Relaxed structures from a DFT study of a vacancy of O at the 180° domain wall on (010) in polar orthorhombic (Pca21) HfO2

They can include metastable forms and reference structures, such as a clean host or a free molecule. Learned potentials proposed many of the starting structures, and made any amorphous part.

The defect with the wall at one place (Hf56O111), relaxed in r2SCAN+rVV10:
167
Lattice="5.0433 5.2312 0 -5.0433 5.2312 0 -0.0003 0.0004 35.0607" pbc="T T T"
O -1.27 1.369 0.227
O -3.792 6.48 0.227
O 1.252 6.48 0.227
O -1.27 6.6 0.227
Hf 0.029 2.797 1.154
Hf -2.493 5.052 1.153
Hf 2.55 5.052 1.153
Hf 0.029 8.028 1.154
O -3.141 3.282 2.112
O 1.902 3.282 2.112
O -0.62 4.566 2.112
O -0.62 9.797 2.112
O -0.611 1.949 2.885
O -3.133 5.9 2.885
O 1.911 5.899 2.885
O -0.611 7.18 2.886
Hf 0.046 0.176 3.842
Hf 0.046 5.407 3.842
Hf -2.475 7.672 3.842
Hf 2.568 7.672 3.842
O -1.217 3.854 4.792
O -3.739 3.994 4.792
O 1.304 3.994 4.792
O -1.217 9.085 4.792
O 1.305 1.378 5.219
O -1.217 6.469 5.219
O 3.826 6.469 5.219
O 1.305 6.609 5.219
Hf 0.046 2.791 6.167
Hf -2.476 5.056 6.167
Hf 2.567 5.056 6.167
Hf 0.046 8.022 6.167
O -3.134 3.284 7.125
O 1.909 3.284 7.125
O -0.613 4.563 7.125
O -0.613 9.794 7.125
O -0.622 1.95 7.899
O -3.143 5.896 7.899
O 1.9 5.896 7.899
O -0.622 7.181 7.899
Hf 0.026 0.18 8.855
Hf 0.026 5.411 8.856
Hf -2.496 7.666 8.855
Hf 2.548 7.666 8.855
O 1.248 3.863 9.783
O -1.273 3.983 9.784
O 3.77 3.983 9.784
O 1.248 9.095 9.784
O 1.278 1.367 10.237
O -1.244 6.479 10.237
O 3.799 6.479 10.237
O 1.278 6.598 10.237
Hf -0.022 2.795 11.163
Hf -2.543 5.051 11.163
Hf 2.5 5.051 11.163
Hf -0.022 8.026 11.163
O -1.893 3.282 12.123
O 3.15 3.282 12.123
O 0.628 4.564 12.123
O 0.628 9.794 12.124
O 0.617 1.946 12.893
O -1.905 5.899 12.894
O 3.138 5.899 12.893
O 0.616 7.177 12.894
Hf -0.045 0.173 13.851
Hf -0.045 5.404 13.851
Hf -2.566 7.672 13.851
Hf 2.476 7.672 13.851
O 1.217 3.848 14.807
O -1.304 3.997 14.809
O 3.74 3.997 14.808
O 1.218 9.078 14.809
O -1.304 1.385 15.224
O -3.825 6.461 15.225
O 1.218 6.46 15.225
O -1.304 6.614 15.226
Hf -0.042 2.786 16.18
Hf -2.565 5.058 16.181
Hf 2.48 5.059 16.18
Hf -0.041 8.016 16.183
O -1.877 3.302 17.165
O 3.162 3.299 17.158
O 0.644 4.543 17.161
O 0.641 9.776 17.16
O 0.64 1.928 17.888
O -1.888 5.914 17.892
O 3.163 5.917 17.887
O 0.639 7.161 17.891
Hf -0.047 0.173 18.864
Hf -0.051 5.394 18.867
Hf -2.569 7.679 18.864
Hf 2.477 7.677 18.871
O 1.209 3.833 19.835
O -1.306 4.007 19.842
O 3.736 4.005 19.82
O 1.215 9.074 19.831
O -1.312 1.385 20.238
O 1.208 6.445 20.237
O -3.84 6.468 20.25
O -1.31 6.625 20.235
Hf -0.041 2.766 21.221
Hf 2.477 5.05 21.189
Hf -2.574 5.079 21.211
Hf -0.042 8.012 21.193
O -1.879 3.303 22.169
O 3.169 3.292 22.162
O 0.659 4.487 22.204
O 0.634 9.8 22.173
O -1.859 5.918 22.907
O 3.167 5.902 22.897
O 0.662 7.15 22.887
Hf -0.048 0.173 23.867
Hf -0.025 5.406 23.89
Hf -2.553 7.673 23.869
Hf 2.513 7.672 23.879
O 1.229 3.838 24.837
O -1.293 4.011 24.843
O 3.749 4.008 24.841
O 1.234 9.065 24.833
O -3.818 6.459 25.176
O 1.231 6.456 25.245
O -1.297 1.38 25.263
O -1.294 6.617 25.256
Hf -0.037 2.791 26.195
Hf -2.561 5.064 26.199
Hf 2.491 5.056 26.213
Hf -0.028 8.02 26.2
O -1.87 3.307 27.182
O 3.18 3.303 27.189
O 0.652 4.545 27.184
O 0.649 9.786 27.175
O 0.663 1.923 27.891
O -1.871 5.916 27.913
O 3.172 5.918 27.919
O 0.653 7.165 27.912
Hf -0.033 0.173 28.888
Hf -0.034 5.405 28.888
Hf -2.553 7.675 28.888
Hf 2.489 7.679 28.889
O 1.226 3.846 29.844
O -1.294 4.003 29.848
O 3.75 4.003 29.848
O 1.226 9.081 29.845
O -1.295 1.386 30.263
O -3.819 6.467 30.259
O 1.226 6.467 30.264
O -1.296 6.616 30.264
Hf -0.037 2.793 31.218
Hf -2.559 5.059 31.218
Hf 2.484 5.059 31.217
Hf -0.037 8.024 31.218
O -1.899 3.287 32.178
O 3.145 3.287 32.178
O 0.624 4.564 32.177
O 0.624 9.796 32.177
O 0.633 1.95 32.947
O -1.889 5.9 32.948
O 3.155 5.9 32.947
O 0.632 7.182 32.949
Hf -0.018 0.182 33.906
Hf -0.018 5.413 33.906
Hf -2.539 7.669 33.906
Hf 2.504 7.669 33.906
O -1.241 3.866 34.834
O -3.763 3.984 34.835
O 1.281 3.984 34.835
O -1.241 9.097 34.835

The defect with the wall at one place (Hf56O111), relaxed in r2SCAN+rVV10:
167
Lattice="5.0433 5.2312 0 -5.0433 5.2312 0 -0.0003 0.0004 35.0607" pbc="T T T"
O 1.185 1.248 0.228
O 1.185 6.479 0.228
O -1.336 6.598 0.228
O 3.707 6.598 0.228
Hf -0.037 2.796 1.155
Hf -2.559 5.052 1.155
Hf 2.485 5.051 1.155
Hf -0.037 8.027 1.155
O 1.834 3.283 2.115
O -0.687 4.564 2.115
O 4.356 4.565 2.115
O 1.835 8.514 2.115
O -0.676 1.947 2.885
O -3.197 5.901 2.885
O 1.847 5.901 2.885
O -0.676 7.178 2.885
Hf -0.014 0.175 3.843
Hf -0.013 5.406 3.842
Hf -2.535 7.673 3.843
Hf 2.508 7.673 3.843
O -1.276 3.849 4.801
O -3.797 3.999 4.799
O 1.245 4 4.8
O -1.276 9.08 4.799
O 1.245 1.386 5.216
O -1.277 6.462 5.216
O 3.767 6.463 5.217
O 1.245 6.617 5.216
Hf -0.015 2.788 6.172
Hf -2.538 5.06 6.172
Hf 2.505 5.062 6.175
Hf -0.017 8.018 6.172
O 4.344 4.547 7.149
O 1.823 3.302 7.151
O -0.702 4.545 7.156
O 1.82 8.534 7.152
O -0.693 1.932 7.883
O -3.221 5.919 7.879
O 1.824 5.917 7.883
O -0.7 7.16 7.879
Hf -0.011 0.168 8.856
Hf -0.014 5.401 8.863
Hf -2.533 7.674 8.856
Hf 2.515 7.684 8.859
O -1.274 3.84 9.832
O -3.789 4.014 9.826
O 1.249 4.004 9.822
O -1.272 9.073 9.811
O 1.26 1.379 10.241
O -1.268 6.462 10.23
O 3.773 6.453 10.226
O 1.255 6.633 10.229
Hf -0.006 2.769 11.203
Hf -2.539 5.081 11.212
Hf 2.505 5.066 11.184
Hf -0.013 8.028 11.181
O 1.831 3.277 12.163
O -3.238 3.358 12.195
O -0.7 4.544 12.16
O 4.338 4.555 12.153
O -0.721 1.929 12.899
O 1.802 5.927 12.879
O -0.702 7.176 12.89
Hf -0.028 0.174 13.862
Hf -0.05 5.406 13.87
Hf -2.532 7.674 13.859
Hf 2.487 7.672 13.88
O -1.287 3.835 14.834
O -3.809 4.008 14.828
O 1.228 4.012 14.824
O -1.287 9.071 14.832
O 1.237 1.388 15.167
O 3.757 6.461 15.248
O 1.231 6.621 15.237
O -1.284 6.467 15.256
Hf -0.02 2.783 16.191
Hf -2.544 5.056 16.187
Hf 2.49 5.058 16.192
Hf -0.028 8.022 16.204
O 1.813 3.292 17.166
O -0.711 4.54 17.174
O 4.326 4.544 17.179
O 1.811 8.533 17.175
O -0.709 1.932 17.905
O -3.243 5.923 17.883
O 1.81 5.913 17.904
O -0.709 7.16 17.91
Hf -0.028 0.172 18.88
Hf -0.026 5.4 18.881
Hf -2.548 7.674 18.88
Hf 2.496 7.673 18.88
O -1.287 3.844 19.839
O -3.808 4.001 19.836
O 1.236 3.998 19.836
O -1.288 9.075 19.84
O 1.238 1.381 20.25
O -1.286 6.461 20.255
O 3.758 6.462 20.256
O 1.237 6.612 20.256
Hf -0.022 2.788 21.21
Hf -2.544 5.054 21.21
Hf 2.499 5.055 21.21
Hf -0.022 8.02 21.209
O 1.838 3.283 22.169
O -0.682 4.56 22.169
O 4.36 4.56 22.169
O 1.838 8.514 22.169
O -0.693 1.947 22.939
O -3.215 5.897 22.939
O 1.829 5.896 22.94
O -0.693 7.178 22.938
Hf -0.043 0.178 23.898
Hf -0.042 5.41 23.898
Hf -2.564 7.666 23.898
Hf 2.479 7.666 23.898
O 1.181 3.863 24.826
O -1.341 3.981 24.826
O 3.703 3.981 24.826
O 1.181 9.094 24.826
O 1.21 1.367 25.279
O -1.311 6.478 25.279
O 3.732 6.478 25.279
O 1.21 6.598 25.279
Hf -0.088 2.795 26.206
Hf -2.61 5.05 26.206
Hf 2.433 5.05 26.206
Hf -0.088 8.026 26.206
O -1.961 3.28 27.164
O 3.082 3.28 27.164
O 0.56 4.565 27.164
O 0.56 9.796 27.164
O 0.552 1.947 27.937
O -1.969 5.898 27.937
O 3.073 5.898 27.937
O 0.552 7.178 27.938
Hf -0.106 0.175 28.894
Hf -0.106 5.407 28.894
Hf -2.627 7.671 28.895
Hf 2.416 7.671 28.895
O 1.158 3.853 29.844
O -1.364 3.993 29.844
O 3.679 3.993 29.844
O 1.158 9.084 29.844
O 1.157 1.237 30.271
O 1.157 6.469 30.271
O -1.364 6.609 30.271
O 3.679 6.609 30.271
Hf -0.105 2.791 31.219
Hf -2.627 5.056 31.22
Hf 2.416 5.056 31.22
Hf -0.105 8.022 31.219
O -1.968 3.284 32.177
O 3.075 3.284 32.177
O 0.554 4.563 32.178
O 0.554 9.794 32.177
O 0.563 1.95 32.951
O -1.959 5.897 32.951
O 3.085 5.897 32.951
O 0.563 7.181 32.951
Hf -0.085 0.181 33.908
Hf -0.085 5.412 33.908
Hf -2.607 7.667 33.908
Hf 2.437 7.667 33.908
O -1.307 3.864 34.836
O -3.829 3.984 34.836
O 1.214 3.983 34.836
O -1.307 9.095 34.836

The defect with the wall at one place (Hf56O111), relaxed in r2SCAN+rVV10:
167
Lattice="5.0433 5.2312 0 -5.0433 5.2312 0 -0.0003 0.0004 35.0607" pbc="T T T"
O -1.272 1.368 0.228
O -3.793 6.48 0.228
O 1.25 6.48 0.228
O -1.271 6.599 0.228
Hf 0.027 2.796 1.156
Hf -2.494 5.052 1.155
Hf 2.549 5.052 1.155
Hf 0.027 8.027 1.156
O -3.143 3.281 2.113
O 1.9 3.281 2.113
O -0.621 4.566 2.113
O -0.621 9.797 2.113
O -0.613 1.948 2.887
O -3.135 5.899 2.887
O 1.909 5.899 2.887
O -0.613 7.179 2.887
Hf 0.045 0.176 3.844
Hf 0.045 5.407 3.844
Hf -2.477 7.671 3.844
Hf 2.566 7.671 3.844
O -1.219 3.853 4.793
O -3.741 3.993 4.793
O 1.303 3.993 4.793
O -1.219 9.085 4.793
O 1.303 1.378 5.221
O -1.219 6.469 5.221
O 3.825 6.469 5.22
O 1.303 6.609 5.22
Hf 0.044 2.791 6.169
Hf -2.478 5.055 6.169
Hf 2.566 5.055 6.169
Hf 0.044 8.022 6.169
O -3.136 3.283 7.127
O 1.907 3.283 7.127
O -0.615 4.562 7.127
O -0.614 9.794 7.126
O -0.624 1.949 7.9
O -3.145 5.896 7.9
O 1.898 5.896 7.9
O -0.624 7.181 7.901
Hf 0.024 0.179 8.857
Hf 0.024 5.411 8.858
Hf -2.497 7.666 8.858
Hf 2.545 7.666 8.857
O 1.246 3.863 9.784
O -1.275 3.982 9.786
O 3.768 3.983 9.785
O 1.247 9.094 9.786
O 1.275 1.367 10.238
O -1.246 6.478 10.239
O 3.797 6.48 10.237
O 1.275 6.597 10.238
Hf -0.023 2.795 11.164
Hf -2.546 5.05 11.165
Hf 2.498 5.051 11.164
Hf -0.023 8.024 11.167
O -1.893 3.283 12.129
O 3.146 3.281 12.122
O 0.627 4.562 12.125
O 0.624 9.795 12.124
O 0.616 1.944 12.893
O -1.913 5.898 12.897
O 3.139 5.901 12.893
O 0.614 7.177 12.897
Hf -0.048 0.177 13.85
Hf -0.052 5.397 13.854
Hf -2.57 7.676 13.85
Hf 2.476 7.674 13.857
O 1.211 3.841 14.813
O -1.304 4 14.821
O 3.738 3.998 14.798
O 1.217 9.081 14.81
O -1.308 1.381 15.226
O 1.212 6.45 15.226
O -3.837 6.473 15.238
O -1.307 6.62 15.223
Hf -0.039 2.768 16.202
Hf 2.479 5.049 16.171
Hf -2.572 5.078 16.193
Hf -0.039 8.013 16.174
O 3.167 3.29 17.142
O -1.88 3.302 17.15
O 0.659 4.489 17.184
O 0.632 9.801 17.153
O -1.861 5.917 17.891
O 3.163 5.901 17.882
O 0.658 7.152 17.871
Hf -0.049 0.174 18.849
Hf -0.025 5.406 18.872
Hf -2.553 7.674 18.852
Hf 2.513 7.672 18.861
O 1.228 3.838 19.819
O -1.294 4.012 19.825
O 3.749 4.008 19.823
O 1.234 9.066 19.815
O -1.297 1.38 20.246
O -3.818 6.459 20.158
O 1.231 6.456 20.228
O -1.294 6.618 20.238
Hf -0.037 2.791 21.177
Hf -2.561 5.065 21.181
Hf 2.491 5.057 21.195
Hf -0.028 8.02 21.183
O -1.867 3.309 22.166
O 3.183 3.305 22.172
O 0.654 4.543 22.168
O 0.651 9.785 22.159
O 0.664 1.923 22.872
O -1.871 5.917 22.894
O 3.173 5.92 22.899
O 0.654 7.164 22.893
Hf -0.035 0.172 23.87
Hf -0.036 5.404 23.87
Hf -2.555 7.676 23.87
Hf 2.487 7.68 23.872
O 1.224 3.842 24.833
O -1.297 4.008 24.836
O 3.747 4.008 24.836
O 1.224 9.076 24.833
O -1.296 1.393 25.242
O -3.821 6.46 25.238
O 1.224 6.46 25.243
O -1.298 6.623 25.243
Hf -0.036 2.789 26.205
Hf -2.558 5.063 26.204
Hf 2.486 5.063 26.204
Hf -0.036 8.02 26.205
O -1.873 3.304 27.183
O 3.17 3.303 27.183
O 0.649 4.549 27.183
O 0.649 9.78 27.183
O 0.651 1.932 27.912
O -1.872 5.919 27.912
O 3.172 5.919 27.911
O 0.649 7.164 27.913
Hf -0.035 0.173 28.891
Hf -0.035 5.405 28.891
Hf -2.556 7.677 28.891
Hf 2.487 7.677 28.891
O 1.225 3.848 29.848
O -1.297 4.002 29.848
O 3.747 4.003 29.848
O 1.225 9.079 29.848
O -1.298 1.384 30.264
O -3.82 6.466 30.265
O 1.224 6.466 30.265
O -1.298 6.615 30.265
Hf -0.039 2.792 31.22
Hf -2.561 5.058 31.22
Hf 2.482 5.058 31.22
Hf -0.039 8.023 31.22
O -1.901 3.286 32.179
O 3.143 3.286 32.179
O 0.621 4.564 32.179
O 0.621 9.795 32.179
O 0.631 1.95 32.949
O -1.891 5.899 32.949
O 3.153 5.9 32.949
O 0.631 7.181 32.949
Hf -0.019 0.181 33.908
Hf -0.019 5.412 33.908
Hf -2.541 7.668 33.908
Hf 2.502 7.668 33.908
O -1.243 3.865 34.836
O -3.764 3.984 34.836
O 1.279 3.984 34.836
O -1.243 9.096 34.836

The defect with the wall at one place (Hf56O111), relaxed in r2SCAN+rVV10:
167
Lattice="5.0433 5.2312 0 -5.0433 5.2312 0 -0.0003 0.0004 35.0607" pbc="T T T"
O -1.272 1.368 0.228
O -3.793 6.481 0.228
O 1.25 6.481 0.228
O -1.272 6.599 0.228
Hf 0.027 2.796 1.156
Hf -2.495 5.052 1.156
Hf 2.549 5.052 1.156
Hf 0.027 8.027 1.156
O -3.146 3.283 2.115
O 1.898 3.283 2.116
O -0.624 4.565 2.116
O -0.624 9.796 2.116
O -0.614 1.947 2.886
O -3.136 5.901 2.886
O 1.907 5.901 2.886
O -0.614 7.179 2.886
Hf 0.046 0.175 3.844
Hf 0.046 5.406 3.844
Hf -2.475 7.673 3.844
Hf 2.568 7.673 3.844
O -1.217 3.85 4.8
O -3.739 3.998 4.8
O 1.305 3.998 4.8
O -1.217 9.081 4.8
O 1.304 1.385 5.218
O -1.218 6.463 5.218
O 3.826 6.463 5.218
O 1.304 6.616 5.218
Hf 0.042 2.788 6.174
Hf -2.48 5.06 6.173
Hf 2.564 5.06 6.174
Hf 0.042 8.019 6.173
O -3.162 3.3 7.151
O 1.882 3.3 7.151
O -0.64 4.547 7.151
O -0.64 9.779 7.151
O -0.64 1.932 7.884
O -3.162 5.915 7.884
O 1.881 5.915 7.884
O -0.641 7.163 7.884
Hf 0.041 0.172 8.861
Hf 0.04 5.404 8.861
Hf -2.481 7.675 8.861
Hf 2.562 7.675 8.86
O -1.221 3.848 9.817
O -3.741 4 9.818
O 1.301 4 9.817
O -1.22 9.078 9.817
O 1.303 1.382 10.237
O -1.219 6.464 10.234
O 3.824 6.465 10.234
O 1.302 6.614 10.234
Hf 0.042 2.79 11.188
Hf -2.479 5.056 11.192
Hf 2.564 5.058 11.19
Hf 0.044 8.02 11.191
O 1.903 3.285 12.148
O -0.62 4.561 12.149
O -0.616 9.795 12.146
O -3.14 3.285 12.151
O -0.629 1.948 12.917
O -3.15 5.898 12.927
O 1.893 5.898 12.918
O -0.631 7.179 12.917
Hf 0.021 0.18 13.874
Hf 0.02 5.406 13.878
Hf -2.502 7.67 13.878
Hf 2.546 7.669 13.882
O 1.241 3.862 14.807
O -1.274 3.982 14.815
O 3.767 3.982 14.795
O 1.245 9.095 14.806
O 1.267 1.376 15.273
O -1.248 6.482 15.257
O 3.794 6.473 15.257
O 1.272 6.591 15.257
Hf -0.025 2.778 16.203
Hf 2.497 5.041 16.173
Hf -2.553 5.067 16.194
Hf -0.021 8.022 16.178
O -1.904 3.28 17.128
O 3.146 3.268 17.122
O 0.613 9.821 17.134
O 0.636 4.512 17.163
O -1.89 5.897 17.916
O 3.13 5.878 17.91
O 0.628 7.17 17.898
Hf -0.05 0.177 18.851
Hf -0.025 5.409 18.875
Hf -2.546 7.671 18.859
Hf 2.515 7.667 18.864
O 1.232 3.844 19.812
O -1.29 4.004 19.822
O 3.753 3.999 19.818
O 1.237 9.073 19.811
O -3.815 6.465 20.16
O 1.236 6.461 20.235
O -1.289 6.612 20.246
O -1.292 1.374 20.253
Hf -0.033 2.791 21.175
Hf -2.558 5.063 21.18
Hf 2.495 5.055 21.194
Hf -0.022 8.02 21.182
O -1.867 3.307 22.164
O 3.183 3.303 22.169
O 0.655 4.544 22.165
O -4.391 4.554 22.156
O 0.663 1.923 22.872
O -1.872 5.914 22.895
O 3.171 5.917 22.901
O 0.652 7.165 22.895
Hf -0.034 0.172 23.87
Hf -0.035 5.404 23.869
Hf -2.553 7.675 23.869
Hf 2.488 7.679 23.871
O 1.225 3.842 24.831
O -1.295 4.007 24.835
O 3.749 4.007 24.835
O 1.225 9.077 24.831
O -1.294 1.392 25.241
O -3.819 6.46 25.237
O 1.226 6.46 25.242
O -1.296 6.622 25.242
Hf -0.034 2.789 26.204
Hf -2.557 5.063 26.203
Hf 2.487 5.062 26.203
Hf -0.034 8.02 26.204
O -1.872 3.303 27.182
O 3.171 3.302 27.182
O 0.65 4.548 27.182
O 0.65 9.78 27.181
O 0.652 1.931 27.911
O -1.871 5.918 27.912
O 3.172 5.919 27.911
O 0.65 7.163 27.913
Hf -0.034 0.173 28.89
Hf -0.034 5.405 28.89
Hf -2.555 7.677 28.89
Hf 2.487 7.677 28.89
O 1.225 3.848 29.847
O -1.296 4.002 29.847
O 3.747 4.002 29.847
O 1.225 9.079 29.847
O -1.297 1.384 30.263
O -3.819 6.466 30.264
O 1.224 6.466 30.264
O -1.297 6.615 30.264
Hf -0.039 2.792 31.22
Hf -2.56 5.058 31.22
Hf 2.483 5.058 31.22
Hf -0.039 8.023 31.22
O -1.9 3.286 32.179
O 3.144 3.286 32.179
O 0.622 4.564 32.179
O 0.622 9.795 32.179
O 0.632 1.95 32.949
O -1.89 5.9 32.949
O 3.153 5.9 32.949
O 0.632 7.181 32.949
Hf -0.019 0.181 33.908
Hf -0.019 5.412 33.908
Hf -2.541 7.669 33.908
Hf 2.502 7.669 33.908
O -1.243 3.865 34.836
O -3.764 3.984 34.837
O 1.279 3.984 34.837
O -1.243 9.097 34.836

The defect with the wall at one place (Hf56O111), relaxed in r2SCAN+rVV10:
167
Lattice="5.0433 5.2312 0 -5.0433 5.2312 0 -0.0003 0.0004 35.0607" pbc="T T T"
O 1.182 1.248 0.224
O 1.182 6.479 0.224
O -1.34 6.598 0.224
O 3.703 6.598 0.224
Hf -0.041 2.796 1.151
Hf -2.562 5.051 1.151
Hf 2.481 5.051 1.151
Hf -0.04 8.027 1.151
O 1.831 3.283 2.111
O -0.69 4.564 2.111
O 4.353 4.564 2.111
O 1.831 8.514 2.111
O -0.679 1.947 2.881
O -3.201 5.901 2.881
O 1.843 5.901 2.881
O -0.679 7.178 2.881
Hf -0.017 0.175 3.839
Hf -0.017 5.406 3.839
Hf -2.539 7.673 3.839
Hf 2.504 7.673 3.839
O -1.28 3.849 4.795
O -3.801 3.999 4.795
O 1.242 3.999 4.796
O -1.28 9.08 4.795
O 1.241 1.386 5.212
O -1.28 6.463 5.212
O 3.763 6.463 5.212
O 1.242 6.617 5.212
Hf -0.02 2.788 6.168
Hf -2.542 5.06 6.168
Hf 2.502 5.06 6.168
Hf -0.02 8.019 6.168
O 1.818 3.302 7.148
O -0.704 4.547 7.148
O 4.34 4.547 7.147
O 1.818 8.533 7.147
O -0.701 1.932 7.877
O -3.222 5.917 7.877
O 1.821 5.918 7.877
O -0.701 7.163 7.877
Hf -0.016 0.172 8.855
Hf -0.015 5.403 8.854
Hf -2.537 7.677 8.855
Hf 2.506 7.677 8.855
O -1.275 3.844 9.819
O -3.797 4.006 9.817
O 1.246 4.007 9.818
O -1.275 9.075 9.817
O 1.247 1.39 10.226
O -1.275 6.458 10.225
O 3.768 6.46 10.227
O 1.247 6.622 10.226
Hf -0.014 2.788 11.188
Hf -2.536 5.061 11.187
Hf 2.506 5.063 11.189
Hf -0.015 8.018 11.187
O 1.825 3.302 12.165
O -0.701 4.546 12.171
O 4.346 4.548 12.164
O 1.822 8.534 12.166
O -0.695 1.933 12.898
O -3.222 5.919 12.895
O 1.822 5.918 12.898
O -0.701 7.161 12.894
Hf -0.014 0.17 13.871
Hf -0.016 5.403 13.878
Hf -2.536 7.674 13.871
Hf 2.511 7.684 13.875
O -1.276 3.846 14.841
O -3.793 4.007 14.832
O 1.246 3.999 14.83
O -1.275 9.079 14.82
O -1.27 6.47 15.249
O 3.771 6.463 15.245
O 1.253 6.625 15.249
O 1.257 1.371 15.258
Hf -0.003 2.773 16.214
Hf -2.537 5.076 16.219
Hf 2.507 5.063 16.195
Hf -0.012 8.033 16.194
O -0.671 4.561 17.15
O 4.371 4.576 17.141
O -3.208 3.341 17.183
O 1.86 3.264 17.152
O -0.7 1.947 17.934
O 1.821 5.907 17.913
O -0.682 7.202 17.928
Hf -0.056 0.178 18.881
Hf -0.072 5.414 18.88
Hf -2.556 7.657 18.869
Hf 2.467 7.661 18.893
O 1.175 3.864 19.802
O -1.345 3.972 19.815
O 3.7 3.981 19.81
O 1.176 9.095 19.808
O 1.206 1.355 20.194
O -1.319 6.483 20.272
O 3.723 6.481 20.271
O 1.199 6.596 20.26
Hf -0.089 2.794 21.173
Hf -2.615 5.047 21.18
Hf 2.422 5.048 21.184
Hf -0.096 8.028 21.188
O -1.96 3.284 22.145
O 3.079 3.284 22.146
O 0.555 4.56 22.145
O 0.561 9.797 22.142
O 0.559 1.936 22.895
O -1.974 5.898 22.912
O 3.066 5.898 22.916
O 0.546 7.178 22.916
Hf -0.115 0.173 23.87
Hf -0.115 5.404 23.871
Hf -2.635 7.668 23.871
Hf 2.408 7.671 23.87
O 1.149 3.845 24.826
O -1.373 3.997 24.828
O 3.672 3.996 24.827
O 1.149 9.08 24.827
O 1.148 1.23 25.241
O 1.15 6.461 25.246
O -1.372 6.614 25.246
O 3.672 6.616 25.243
Hf -0.11 2.787 26.2
Hf -2.632 5.059 26.2
Hf 2.412 5.058 26.199
Hf -0.11 8.018 26.2
O -1.95 3.299 27.178
O 3.094 3.299 27.177
O 0.573 4.546 27.177
O 0.572 9.778 27.177
O 0.573 1.931 27.91
O -1.949 5.914 27.911
O 3.094 5.914 27.909
O 0.572 7.163 27.911
Hf -0.109 0.172 28.887
Hf -0.109 5.403 28.887
Hf -2.63 7.674 28.887
Hf 2.413 7.674 28.887
O 1.152 3.846 29.843
O -1.369 3.999 29.843
O 3.674 3.999 29.843
O 1.152 9.078 29.843
O 1.151 1.233 30.261
O 1.151 6.464 30.261
O -1.37 6.613 30.261
O 3.673 6.613 30.26
Hf -0.111 2.79 31.216
Hf -2.633 5.056 31.216
Hf 2.411 5.056 31.216
Hf -0.111 8.021 31.216
O -1.971 3.284 32.175
O 3.072 3.284 32.175
O 0.55 4.562 32.175
O 0.55 9.793 32.175
O 0.561 1.949 32.945
O -1.96 5.898 32.945
O 3.083 5.898 32.945
O 0.561 7.18 32.945
Hf -0.088 0.18 33.904
Hf -0.089 5.411 33.904
Hf -2.61 7.667 33.904
Hf 2.433 7.667 33.904
O -1.311 3.864 34.832
O -3.833 3.983 34.832
O 1.211 3.983 34.832
O -1.311 9.095 34.832
